Relaxed point defects in LiInMgBeTe4 (I-4)

Each is one defect in a periodic cell, named by the atoms that it adds and removes. Nearby atoms may have rearranged, and its site needn't be the most stable one. Unless it was free, the lattice is the bulk crystal's, which may come from another functional.

Be in place of one Te atom (Be7In6Li6Mg6Te23, charge -3, atomic moments summing to 0.4 μB), loosely relaxed in r2SCAN+rVV10:
48
Lattice="3.1245 -9.3736 -6.1075 3.1245 9.3736 -6.1075 9.3736 -3.1245 6.1075" pbc="T T T"
Be 8.864 -0.352 -9.5
Mg 6.182 -3.24 -9.183
Te 4.545 1.417 -7.758
Te 4.468 -4.812 -7.741
Te 7.913 -1.672 -7.702
Li 3.164 3.102 -6.151
In 6.255 -0.059 -6.128
Li 9.564 -3.046 -6.037
In 5.993 -6.371 -5.85
Li 3.536 -9.143 -5.538
Te 7.769 -4.377 -4.591
Te 11.25 -1.543 -4.581
Te 13.955 -4.525 -4.478
Te 4.76 -1.728 -4.452
Te 7.763 1.691 -4.509
Te 4.833 4.484 -4.531
Be 5.189 -7.849 -4.175
Mg 3.277 -6.428 -3.211
Mg 9.13 -6.314 -3.073
Be 6.317 -3.122 -3.093
Be 12.45 -3.107 -3.111
Mg 9.478 -0.058 -3.099
Be 6.271 3.08 -3.073
Mg 3.136 0.043 -2.984
Te 6.813 -7.734 -2.365
Te 4.915 -4.596 -1.67
Te 11.032 -4.631 -1.701
Te 7.641 -1.612 -1.612
Te 11.111 1.7 -1.582
Te 4.827 1.764 -1.614
Te 7.673 4.562 -1.636
Te 11.262 -10.936 -1.479
Te 1.354 -1.5 -1.438
In 9.426 -8.745 -0.407
Li 6.29 -6.313 -0.086
In 3.181 -3.145 -0.105
Li 12.429 -6.278 0.03
In 9.379 -3.138 -0.02
Li 6.121 0.011 0.002
In 9.316 3.071 0.078
Te 7.952 -4.915 1.618
Te 10.86 -1.388 1.59
Te 4.558 -1.506 1.677
Te 7.829 1.314 1.698
Te 10.982 -7.567 1.917
Mg 6.379 -3.113 3.147
Be 9.357 -0.104 3.122
Be 9.474 -6.165 3.17

Be in place of one In atom (Be7In5Li6Mg6Te24, charge -1), relaxed in r2SCAN+rVV10:
48
Lattice="3.1245 -9.3736 -6.1075 3.1245 9.3736 -6.1075 9.3736 -3.1245 6.1075" pbc="T T T"
Mg 6.307 -3.048 -9.05
Be 9.295 -0.019 -9.06
Mg 6.213 3.057 -9.046
Te 4.513 -4.79 -7.732
Te 7.846 -1.293 -7.535
Te 4.669 1.293 -7.549
Li 9.368 -3.078 -6.155
Li 3.166 3.078 -6.161
In 6.25 -6.27 -6.108
Li 3.18 -3.091 -6.052
Be 6.251 0.002 -6.114
In 12.504 0 -6.081
Li 9.282 3.103 -6.098
Te 4.968 -1.589 -4.679
Te 7.531 1.598 -4.675
Te 4.777 -7.983 -4.451
Te 7.728 -4.518 -4.497
Te 13.979 -4.517 -4.459
Te 4.756 4.542 -4.46
Te 11.081 -1.752 -4.432
Be 6.235 -3.047 -3.156
Mg 3.202 -0.058 -3.176
Mg 9.298 0.051 -3.177
Be 6.252 3.044 -3.149
Mg 9.361 6.231 -3.057
Mg 9.373 -6.25 -3.049
Be 12.576 -3.104 -2.963
Te 4.872 -4.528 -1.68
Te 1.411 -1.646 -1.674
Te 7.632 -1.64 -1.656
Te 4.844 1.641 -1.654
Te 11.088 1.641 -1.67
Te 7.621 4.532 -1.67
Te 11.106 -10.839 -1.632
Te 7.643 -7.907 -1.602
Te 11.114 -4.597 -1.613
In 3.121 -3.125 -0.004
In 9.36 -3.112 -0.023
Li 0.015 -0.007 -0.006
Li 6.21 -0.019 0.012
In 9.392 3.132 -0.005
Te 7.903 -4.877 1.606
Te 10.835 -1.389 1.621
Te 7.914 1.382 1.622
Te 10.869 -7.659 1.666
Te 4.535 -1.381 1.689
Be 9.375 -6.258 3.044
Be 9.381 -0.004 3.051

In in place of one Te atom (Be6In7Li6Mg6Te23, charge +3), relaxed in r2SCAN+rVV10:
48
Lattice="3.1245 -9.3736 -6.1075 3.1245 9.3736 -6.1075 9.3736 -3.1245 6.1075" pbc="T T T"
In 7.087 0.67 -9.786
Mg 6.21 -3.258 -9.254
Be 9.699 -0.443 -8.736
Mg 5.721 3.696 -8.728
Te 4.644 1.346 -7.766
Te 4.444 -4.803 -7.737
Te 7.906 -1.591 -7.655
In 6.553 -5.919 -6.433
Li 3.165 -3.035 -6.166
In 12.496 -0.012 -6.082
Li 9.37 3.124 -6.098
In 6.227 6.232 -6.057
Li 9.439 -3.253 -5.958
In 6.314 -0.006 -5.885
Te 13.994 -4.513 -4.465
Te 4.813 4.421 -4.496
Te 7.664 -4.564 -4.356
Te 4.749 -1.751 -4.446
Te 11.065 -1.743 -4.447
Te 7.813 1.755 -4.418
Be 12.469 -3.166 -3.068
Mg 3.086 0.017 -3.06
Mg 9.41 -6.341 -3.046
Be 6.188 -3.088 -3.016
Mg 9.403 -0.039 -2.981
Be 6.31 3.106 -3.048
Te 11.065 -10.755 -1.705
Te 11.085 -4.587 -1.655
Te 11.202 1.652 -1.665
Te 7.578 -7.943 -1.603
Te 4.863 -4.592 -1.591
Te 1.416 -1.694 -1.64
Te 7.604 -1.668 -1.613
Te 4.925 1.607 -1.648
Te 7.644 4.615 -1.634
Li 12.178 6.049 -0.362
In 9.419 3.095 -0.109
In 9.351 -3.134 -0.014
Li 12.507 -0.061 -0.027
Li 6.318 0.022 0.044
Te 10.774 -7.487 1.483
Te 7.866 -4.826 1.613
Te 10.847 -1.403 1.582
Te 4.531 -1.313 1.588
Te 7.997 1.417 1.597
Be 9.331 -6.187 3
Mg 6.222 -3.086 2.999
Be 9.406 -0.031 2.973

In in place of one Te atom (Be6In7Li6Mg6Te23, charge -1), relaxed in r2SCAN+rVV10:
48
Lattice="3.1245 -9.3736 -6.1075 3.1245 9.3736 -6.1075 9.3736 -3.1245 6.1075" pbc="T T T"
Mg 6.296 -3.106 -9.141
Mg 6.033 3.125 -9.093
Be 9.539 -0.159 -9.01
Te 4.499 -4.774 -7.88
Te 8.049 -1.575 -7.606
Te 4.388 1.404 -7.573
In 5.755 -6.825 -6.324
Li 3.282 -9.047 -6.062
In 6.282 -0.031 -6.083
In 12.553 0.02 -5.959
Li 3.081 3.175 -6.014
Li 9.211 -3.366 -5.887
Te 7.342 -4.911 -4.539
Te 14.073 -4.385 -4.458
Te 4.777 -1.816 -4.537
Te 7.782 1.73 -4.491
Te 4.837 4.548 -4.472
Te 11.041 -1.795 -4.423
In 4.948 -7.867 -3.827
Mg 9.245 -6.33 -3.118
Be 6.181 -3.283 -3.114
Mg 3.161 -0.013 -3.141
Be 6.308 3.12 -3.083
Be 12.487 -3.17 -2.986
Mg 9.389 -0.021 -3.019
Mg 9.397 6.267 -3
Te 4.891 1.656 -1.774
Te 11.04 -4.697 -1.681
Te 7.603 -1.769 -1.73
Te 11.113 -10.753 -1.615
Te 4.761 -4.591 -1.587
Te 1.392 -1.545 -1.564
Te 11.119 1.707 -1.592
Te 7.631 4.619 -1.591
Te 7.682 -8.001 -1.507
Li 6.232 -0.013 -0.151
Li 12.495 -6.342 -0.07
In 9.349 -3.165 -0.05
Li 6.253 -6.235 -0.035
In 3.153 -3.042 0.041
In 9.422 3.222 0.043
Te 7.866 1.413 1.511
Te 7.878 -4.85 1.643
Te 4.7 -1.371 1.646
Te 10.759 -1.405 1.608
Te 10.819 -7.513 1.727
Be 9.303 0.074 2.98
Be 9.348 -6.151 3.12

In in place of one Te atom (Be6In7Li6Mg6Te23, charge -3), relaxed in r2SCAN+rVV10:
48
Lattice="3.1245 -9.3736 -6.1075 3.1245 9.3736 -6.1075 9.3736 -3.1245 6.1075" pbc="T T T"
Te 5.379 -0.695 -10.341
Mg 6.303 -3.012 -9.089
Be 9.436 -0.259 -8.997
Mg 6.054 3.186 -9.029
Te 4.445 -4.79 -7.948
Te 8.137 -1.668 -7.428
Te 4.361 1.567 -7.384
Li 9.316 3.089 -6.158
In 5.602 -6.764 -6.082
In 6.324 0.006 -6.112
In 12.544 -0.013 -6.054
In 6.207 6.296 -6.058
Li 9.385 -3.46 -5.834
Te 4.8 -1.793 -4.563
Te 7.406 -4.874 -4.549
Te 4.726 4.559 -4.466
Te 11.149 -1.801 -4.415
Te 7.723 1.748 -4.437
In 4.599 -8.155 -3.737
Mg 9.284 -6.433 -3.18
Mg 3.173 0.007 -3.171
Be 6.219 -3.264 -3.14
Be 12.436 3.118 -3.074
Be 12.768 -2.993 -2.985
Mg 9.466 0.028 -3.034
Be 6.203 3.147 -3.03
Mg 9.323 6.143 -3.04
Te 11.159 -4.665 -1.84
Te 7.658 -1.759 -1.781
Te 11.07 -10.868 -1.655
Te 1.425 -1.641 -1.713
Te 4.751 1.696 -1.693
Te 7.617 -8.029 -1.551
Te 4.783 -4.545 -1.581
Te 11.028 1.794 -1.614
Te 7.614 4.534 -1.618
In 9.425 -3.205 -0.152
Li 6.11 -0.11 -0.224
Li 0.372 0.313 -0.233
Li 12.51 -6.302 -0.132
Li 12.272 0.194 0.111
In 9.488 3.433 0.536
Te 7.905 -4.874 1.532
Te 7.685 1.178 1.464
Te 10.839 -7.555 1.621
Te 4.629 -1.428 1.643
Te 10.717 -1.441 1.593
Be 9.17 0.018 2.943

In in place of one Te atom (Be6In7Li6Mg6Te23, charge +2, atomic moments summing to 0.5 μB), relaxed in r2SCAN+rVV10:
48
Lattice="3.1245 -9.3736 -6.1075 3.1245 9.3736 -6.1075 9.3736 -3.1245 6.1075" pbc="T T T"
Mg 6.229 -3.179 -9.261
Be 9.673 -0.442 -8.723
Mg 5.709 3.512 -8.674
Te 4.421 -4.755 -7.857
Te 7.907 -1.571 -7.68
Te 4.464 1.327 -7.687
In 6.101 -6.391 -6.398
Li 9.374 3.091 -6.085
Li 9.286 -3.289 -6.024
In 12.582 -0.154 -5.963
In 6.27 -0.012 -6.009
In 6.159 6.285 -6.038
Te 13.975 -4.489 -4.5
Te 4.773 -1.81 -4.507
Te 7.763 1.722 -4.453
Te 4.779 4.432 -4.517
Te 7.524 -4.756 -4.446
Te 10.987 -1.824 -4.443
In 5.388 -7.25 -3.646
Mg 9.401 -6.337 -3.087
Be 6.211 -3.173 -3.082
Be 12.452 -3.218 -3.062
Mg 3.121 -0.029 -3.139
Be 6.284 3.118 -3.083
Be 12.424 3.168 -3.056
Mg 9.343 6.261 -3.057
Mg 9.372 -0.041 -3.002
Te 11.122 -10.829 -1.651
Te 7.589 -1.733 -1.664
Te 4.886 1.611 -1.741
Te 11.064 -4.652 -1.644
Te 4.826 -4.596 -1.577
Te 1.384 -1.643 -1.644
Te 11.128 1.658 -1.637
Te 7.606 4.599 -1.64
Te 7.682 -8.008 -1.532
Li 12.513 -6.256 -0.056
Li 6.253 -0.003 -0.087
In 9.345 -3.154 -0.026
Li 12.429 -0.062 -0.01
In 9.381 3.143 -0.043
Te 7.893 1.367 1.526
Te 10.787 -7.545 1.579
Te 7.858 -4.846 1.624
Te 10.79 -1.417 1.606
Te 4.551 -1.303 1.597
Be 9.327 0.005 2.966
Li 9.356 -3.123 6.067

In in place of one Te atom (Be6In7Li6Mg6Te23, charge -2, atomic moments summing to 0.4 μB), relaxed in r2SCAN+rVV10:
48
Lattice="3.1245 -9.3736 -6.1075 3.1245 9.3736 -6.1075 9.3736 -3.1245 6.1075" pbc="T T T"
Mg 6.027 3.01 -9.211
Mg 6.285 -3.133 -9.142
Be 9.416 -0.288 -9.083
Te 4.513 -4.787 -7.829
Te 8.037 -1.657 -7.56
Te 4.381 1.401 -7.541
Li 3.16 -9.133 -6.066
In 6.292 -0.049 -6.085
In 5.875 -6.635 -6.019
Li 3.081 3.2 -6.02
Li 9.429 -3.258 -5.906
Te 7.589 -4.644 -4.56
Te 4.774 -1.78 -4.487
Te 7.772 1.722 -4.479
Te 4.851 4.552 -4.497
Te 14.056 -4.412 -4.45
Te 11.102 -1.729 -4.404
In 4.737 -8.153 -3.97
Mg 9.214 -6.317 -3.106
Be 6.235 -3.246 -3.108
Mg 3.161 0.037 -3.075
Be 6.287 3.117 -3.072
Be 12.5 -3.165 -2.976
Mg 9.395 -0.017 -3.001
Te 7.529 -8.028 -1.65
Te 4.768 -4.672 -1.707
Te 11.046 -4.694 -1.667
Te 7.593 -1.72 -1.666
Te 4.863 1.725 -1.704
Te 11.098 -10.767 -1.622
Te 1.376 -1.533 -1.557
Te 11.109 1.73 -1.58
Te 7.665 4.604 -1.615
Li 6.215 -6.265 -0.076
In 3.19 -3.091 -0.056
Li 6.187 0.021 -0.111
Li 12.516 -6.313 -0.045
In 9.37 -3.148 -0.041
In 9.387 -9.238 0.059
In 9.389 3.203 0.094
Te 7.889 -4.885 1.593
Te 4.683 -1.435 1.623
Te 10.778 -1.382 1.616
Te 7.845 1.387 1.564
Te 10.844 -7.499 1.739
Be 9.316 0.058 3.022
Be 9.366 -6.145 3.113
Mg 6.305 -3.131 3.073

In in place of one Li atom (Be6In7Li5Mg6Te24, charge +2), loosely relaxed in r2SCAN+rVV10:
48
Lattice="3.1245 -9.3736 -6.1075 3.1245 9.3736 -6.1075 9.3736 -3.1245 6.1075" pbc="T T T"
Mg 6.31 -3.179 -9.115
Be 9.384 -0.066 -9.13
Mg 6.166 3.193 -9.111
Te 4.488 -4.78 -7.728
Te 7.977 -1.461 -7.726
Te 4.511 1.462 -7.732
In 6.324 -6.176 -6.183
In 3.13 -9.367 -6.099
Li 9.344 -3.129 -6.101
In 6.25 0.012 -6.09
In 12.399 0.064 -6.024
In 6.311 6.18 -6.025
Te 7.702 -4.503 -4.453
Te 11.016 -1.763 -4.477
Te 4.785 -1.748 -4.491
Te 7.726 1.748 -4.486
Te 4.775 4.465 -4.48
Te 4.831 -7.904 -4.434
Te 13.919 -4.584 -4.446
Mg 9.391 -6.236 -3.064
Be 6.237 -3.104 -3.055
Mg 9.347 -0.012 -3.056
Mg 3.193 0.058 -3.113
Be 6.263 3.105 -3.065
Be 12.415 3.123 -3.088
Mg 9.324 6.178 -3.092
Be 12.48 -3.065 -3.029
Te 11.035 -10.785 -1.652
Te 7.629 -7.907 -1.662
Te 1.454 -1.699 -1.664
Te 4.859 -4.578 -1.644
Te 11.13 -4.576 -1.647
Te 7.62 -1.664 -1.626
Te 11.126 1.643 -1.646
Te 4.899 1.653 -1.621
Te 7.598 4.585 -1.615
In 9.32 3.044 -0.088
Li 6.236 -6.255 -0.024
Li 12.491 -6.22 -0.011
In 9.379 -3.114 -0.028
Li 6.268 -0.009 0.004
Li 12.486 -0.014 -0.012
Te 10.819 -7.577 1.622
Te 7.903 -4.855 1.595
Te 4.598 -1.37 1.636
Te 10.842 -1.393 1.621
Te 7.926 1.37 1.645
Be 9.442 0.008 3.021

In in place of one Be atom (Be5In7Li6Mg6Te24, charge +1), loosely relaxed in r2SCAN+rVV10:
48
Lattice="3.1245 -9.3736 -6.1075 3.1245 9.3736 -6.1075 9.3736 -3.1245 6.1075" pbc="T T T"
Be 9.375 -0.003 -9.158
Mg 6.231 -3.104 -9.131
Mg 6.216 3.134 -9.148
Te 8.025 -1.507 -7.756
Te 4.519 -4.784 -7.726
Te 4.502 1.447 -7.739
In 6.214 -0.091 -6.191
Li 3.123 -9.362 -6.106
In 6.162 -6.224 -6.01
Li 9.314 -3.064 -6.01
Te 7.878 1.605 -4.68
Te 4.628 4.614 -4.689
Te 4.787 -1.745 -4.48
Te 11.069 -1.748 -4.469
Te 4.745 -8.01 -4.425
Te 7.704 -4.518 -4.449
Te 13.998 -4.483 -4.446
Be 6.245 -3.122 -3.053
Mg 3.057 -0.03 -3.125
Mg 9.387 -6.248 -3.04
Be 12.498 -3.138 -3.05
Mg 9.404 -0.069 -3.03
In 6.259 3.116 -3.046
Te 1.332 -1.635 -1.661
Te 11.09 1.672 -1.668
Te 11.145 -10.809 -1.609
Te 7.647 -7.924 -1.648
Te 4.843 -4.567 -1.647
Te 11.118 -4.584 -1.624
Te 7.619 -1.664 -1.625
Te 4.718 1.488 -1.443
Te 7.775 4.75 -1.428
Li 6.315 -6.182 -0.1
In 3.146 -3.029 -0.083
Li 12.406 -0.065 -0.1
In 9.378 -9.365 0.001
Li 12.487 -6.251 -0.002
In 9.376 -3.122 -0.008
Li 6.31 -0.07 0.084
In 9.471 3.087 0.085
Te 10.829 -7.623 1.628
Te 7.906 -4.865 1.61
Te 10.823 -1.358 1.615
Te 7.93 1.39 1.649
Te 4.579 -1.407 1.655
Be 9.362 -6.249 3.029
Mg 6.328 -3.081 3.038
Be 9.384 0.007 3.069

In in place of one Mg atom (Be12In13Li12Mg11Te48, charge +1), relaxed in r2SCAN+rVV10:
96
Lattice="-9.3736 -9.3736 -6.1075 9.3736 -9.3736 -6.1075 6.249 -6.249 12.2151" pbc="T T T"
Te 1.675 -17.366 -10.629
In 0.001 -15.624 -9.162
Te 1.741 -20.212 -7.744
Te -4.513 -13.968 -7.727
Te 1.743 -13.952 -7.692
In 0.046 -18.777 -6.058
Li 3.143 -15.654 -6.081
Li -3.144 -15.596 -6.084
In -0.051 -12.477 -6.05
In 6.249 -12.509 -6.116
Li -3.129 -9.368 -6.1
Li 3.115 -9.379 -6.112
Te 4.787 -20.492 -4.489
Te 1.467 -16.992 -4.458
Te 4.784 -14.235 -4.475
Te 1.471 -10.757 -4.466
Te 7.718 -10.759 -4.494
Te -4.812 -10.733 -4.481
Te -1.457 -7.998 -4.48
Te 4.781 -7.993 -4.477
Te -1.482 -14.249 -4.449
Mg 3.139 -18.753 -3.052
Be 6.248 -15.626 -3.055
Mg 9.364 -12.511 -3.055
Be 6.253 -9.383 -3.096
Mg -3.11 -6.256 -3.054
Mg 3.107 -6.244 -3.053
Be -0.002 -15.621 -3.028
Mg -3.149 -12.483 -3.033
Mg 3.139 -12.495 -3.035
Be -6.241 -9.366 -3.015
Be -0.002 -9.373 -3.047
Te 4.872 -23.352 -1.656
Te -1.378 -17.088 -1.615
Te 4.868 -17.089 -1.627
Te 1.385 -14.155 -1.62
Te 7.621 -14.161 -1.63
Te -1.385 -10.835 -1.628
Te 4.895 -10.811 -1.626
Te -4.863 -7.902 -1.621
Te 1.378 -7.91 -1.627
Te 7.629 -7.925 -1.591
Te -1.375 -4.587 -1.631
Li 6.275 -18.733 -0.022
In 3.131 -15.621 -0.001
In 9.373 -15.622 -0.014
Li -0.002 -12.495 0
Li 6.246 -12.501 -0.003
In -3.117 -9.372 0.005
In 3.122 -9.369 0.001
Li 0.001 -6.247 0
In 3.111 -3.126 0.006
Te 4.57 -20.131 1.588
Te 1.69 -17.392 1.625
Te 7.904 -17.363 1.62
Te -1.657 -13.888 1.621
Te 4.592 -13.882 1.63
Te 10.829 -13.885 1.624
Te 1.666 -11.121 1.623
Te 7.898 -11.119 1.637
Te -1.663 -7.623 1.624
Te 4.589 -7.633 1.631
Te 1.66 -4.872 1.635
Be 9.365 -18.742 3.017
Mg 0.006 -15.637 3.036
Mg 12.479 -15.646 3.035
Be -3.123 -12.504 3.031
Be 3.13 -12.496 3.048
Mg 0.009 -9.364 3.035
Be 3.116 -18.754 3.095
Mg 6.255 -15.615 3.055
Be 9.37 -12.507 3.052
Mg 6.243 -9.368 3.072
Be 3.127 -6.25 3.057
Te 4.505 -17.284 4.481
Te 10.728 -17.309 4.482
Te 1.747 -13.972 4.466
Te 7.994 -13.959 4.483
Te -1.755 -11.027 4.455
Te 4.5 -11.038 4.481
Te 10.747 -11.028 4.472
Te 1.746 -7.715 4.477
Te 4.5 -4.789 4.484
In 12.47 -12.551 6.052
In 0.026 -12.45 6.052
In 6.246 -12.496 6.108
Li 3.126 -9.372 6.104
Li 9.371 -9.379 6.117
In 6.243 -6.251 6.109
Li 3.122 -3.131 6.109
Te 1.462 -10.759 7.74
Te 7.707 -10.752 7.738
Te 4.784 -7.997 7.736
Be 6.247 -9.371 9.16
Te 7.636 -7.908 10.58
Li 6.222 -6.265 12.187

Mg in place of one Li atom (Be12In12Li11Mg13Te48, charge +1), relaxed in r2SCAN+rVV10:
96
Lattice="-9.3736 -9.3736 -6.1075 9.3736 -9.3736 -6.1075 6.249 -6.249 12.2151" pbc="T T T"
Te 1.699 -17.311 -10.563
Mg -0.027 -15.586 -9.122
Te 1.741 -20.21 -7.732
Te -4.502 -13.966 -7.749
Te 1.746 -13.957 -7.728
In 6.21 -12.546 -6.155
Li 3.121 -15.627 -6.106
In -6.204 -12.538 -6.062
In -0.005 -12.495 -6.1
Li -3.113 -9.375 -6.105
Li 3.111 -9.374 -6.107
Te 4.791 -20.495 -4.479
Te 1.469 -17.004 -4.475
Te -1.46 -14.247 -4.481
Te 4.78 -14.246 -4.47
Te 1.464 -10.756 -4.48
Te 7.677 -10.812 -4.457
Te -4.774 -10.749 -4.472
Te -1.455 -7.997 -4.48
Te 4.774 -8.001 -4.473
Mg 3.134 -18.744 -3.056
Be 0.005 -15.621 -3.054
Be 6.254 -15.629 -3.058
Be 0.004 -9.378 -3.055
Mg -3.124 -6.273 -3.063
Mg -3.112 -12.51 -3.044
Mg 3.119 -12.491 -3.05
Mg 9.4 -12.537 -3.015
Be -6.234 -9.402 -3.032
Be 6.235 -9.348 -3.031
Mg 3.103 -6.251 -3.045
Te 4.812 -23.301 -1.656
Te -1.371 -17.089 -1.635
Te 4.872 -17.083 -1.635
Te 1.383 -14.157 -1.631
Te 7.621 -14.163 -1.627
Te -1.376 -10.84 -1.632
Te 4.873 -10.833 -1.629
Te -4.872 -7.918 -1.623
Te 1.377 -7.917 -1.625
Te 7.636 -7.912 -1.623
Te -1.373 -4.6 -1.637
Li 6.247 -18.736 -0.005
In 3.129 -15.617 -0.01
In 9.369 -15.63 -0.005
Li 0.007 -12.497 -0.004
Li 6.248 -12.497 0
In -3.116 -9.383 -0.004
In 3.128 -9.37 0.002
In 9.376 -9.374 0.017
Li -0.002 -6.262 -0.003
Li 6.247 -6.248 0.005
Mg 0.001 -0.001 -0.002
Te 4.589 -20.112 1.63
Te 1.667 -17.37 1.615
Te 7.906 -17.366 1.625
Te -1.661 -13.889 1.62
Te 4.594 -13.883 1.623
Te 10.829 -13.875 1.617
Te 1.67 -11.12 1.622
Te 7.909 -11.122 1.629
Te -1.663 -7.633 1.622
Te 4.589 -7.631 1.628
Te 1.657 -4.887 1.631
Be 9.358 -18.75 3.046
Mg 0.042 -15.597 3.014
Mg 12.459 -15.65 3.011
Be -3.094 -12.486 3.029
Be 3.141 -12.492 3.042
Mg 0.013 -9.369 3.035
Be 3.125 -18.731 3.058
Mg 6.25 -15.621 3.054
Be 9.366 -12.506 3.051
Mg 6.252 -9.373 3.052
Be 3.131 -6.26 3.06
Te 4.508 -17.281 4.481
Te 10.736 -17.283 4.473
Te 1.768 -13.963 4.473
Te 7.994 -13.962 4.48
Te -1.75 -11.024 4.471
Te 4.507 -11.031 4.476
Te 10.749 -11.031 4.464
Te 1.745 -7.716 4.481
Te 4.501 -4.786 4.478
In 0.041 -12.454 6.056
In 6.242 -12.501 6.099
In 12.449 -12.461 6.149
Li 3.125 -9.379 6.104
Li 9.369 -9.375 6.105
In 6.253 -6.254 6.085
Li 3.129 -3.128 6.109
Te 1.467 -10.757 7.746
Te 7.705 -10.755 7.731
Te 4.789 -7.986 7.729
Be 6.221 -9.39 9.136
Te 7.686 -7.949 10.56

Li in place of one Mg atom (Be12In12Li13Mg11Te48, charge -1), relaxed in r2SCAN+rVV10:
96
Lattice="-9.3736 -9.3736 -6.1075 9.3736 -9.3736 -6.1075 6.249 -6.249 12.2151" pbc="T T T"
Li 0.018 -18.72 -12.188
Te 1.635 -17.361 -10.531
Li -0.004 -15.626 -9.16
Te 1.739 -13.984 -7.797
Te 1.744 -20.208 -7.727
Te -4.503 -13.955 -7.742
In 0.048 -12.53 -6.167
Li 3.122 -21.865 -6.108
Li 3.094 -15.598 -6.136
In 6.246 -12.491 -6.099
Li -3.125 -9.377 -6.109
Li 3.126 -9.371 -6.1
Te 4.784 -20.488 -4.471
Te 1.452 -17.013 -4.496
Te -1.448 -14.233 -4.503
Te 4.781 -14.249 -4.484
Te -4.778 -10.77 -4.478
Te 1.452 -10.761 -4.489
Te 7.705 -10.749 -4.47
Te -1.466 -7.987 -4.473
Te 4.786 -7.988 -4.486
Mg 3.105 -18.743 -3.058
Be -0.001 -15.623 -3.074
Be 6.243 -15.625 -3.052
Mg -3.108 -12.509 -3.075
Mg 3.115 -12.499 -3.068
Be -6.265 -9.375 -3.083
Be 0.003 -9.377 -3.058
Mg 3.138 -6.254 -3.054
Mg -3.141 -6.242 -3.051
Mg 9.377 -12.482 -3.049
Be 6.246 -9.357 -3.024
Te 7.631 -7.887 -1.677
Te 4.86 -23.314 -1.607
Te -1.386 -17.083 -1.637
Te 4.864 -17.09 -1.627
Te 1.378 -14.161 -1.635
Te 7.63 -14.157 -1.633
Te 4.854 -10.853 -1.631
Te -1.38 -10.838 -1.629
Te -4.877 -7.917 -1.632
Te 1.378 -7.908 -1.626
Te -1.386 -4.586 -1.626
In 9.326 -9.341 -0.053
Li 6.22 -18.77 0.031
In -3.125 -15.621 -0.001
In 3.115 -15.628 -0.001
In 9.367 -15.619 0.007
Li -0.001 -12.501 0.002
Li 6.25 -12.496 0.004
In -3.134 -9.375 -0.005
In 3.125 -9.378 -0.004
Li -0.006 -6.251 0.005
Li 6.269 -6.272 -0.023
In 3.127 -3.126 -0.006
In 3.152 -21.816 0.054
Te 1.64 -17.351 1.632
Te 7.915 -17.368 1.634
Te -1.669 -13.876 1.636
Te 4.583 -13.883 1.624
Te 10.838 -13.875 1.631
Te 1.661 -11.114 1.635
Te 7.921 -11.112 1.622
Te -1.664 -7.639 1.634
Te 4.583 -7.628 1.626
Te 1.656 -4.863 1.63
Te 4.608 -20.134 1.687
Be 3.136 -18.743 3.026
Mg 6.252 -9.379 3.039
Be 9.376 -18.759 3.081
Mg -0.004 -15.613 3.071
Mg 6.242 -15.633 3.056
Mg 12.506 -15.601 3.077
Be -3.128 -12.491 3.073
Be 3.122 -12.503 3.06
Be 9.374 -12.489 3.057
Mg -0.01 -9.385 3.074
Be 3.12 -6.247 3.051
Te 4.507 -17.283 4.485
Te 10.766 -17.271 4.48
Te 1.738 -13.951 4.49
Te 7.99 -13.962 4.477
Te -1.739 -11.044 4.503
Te 4.506 -11.03 4.48
Te 10.756 -11.038 4.485
Te 1.741 -7.707 4.481
Te 4.506 -4.782 4.474
In 6.248 -12.5 6.107
Li 3.119 -9.372 6.114
Li 9.37 -9.371 6.102
In -0.035 -12.546 6.163
Te 1.462 -10.755 7.728
Te 7.71 -10.757 7.738
Te 4.783 -7.984 7.743
Be 6.247 -9.373 9.166
Te 7.619 -7.909 10.593
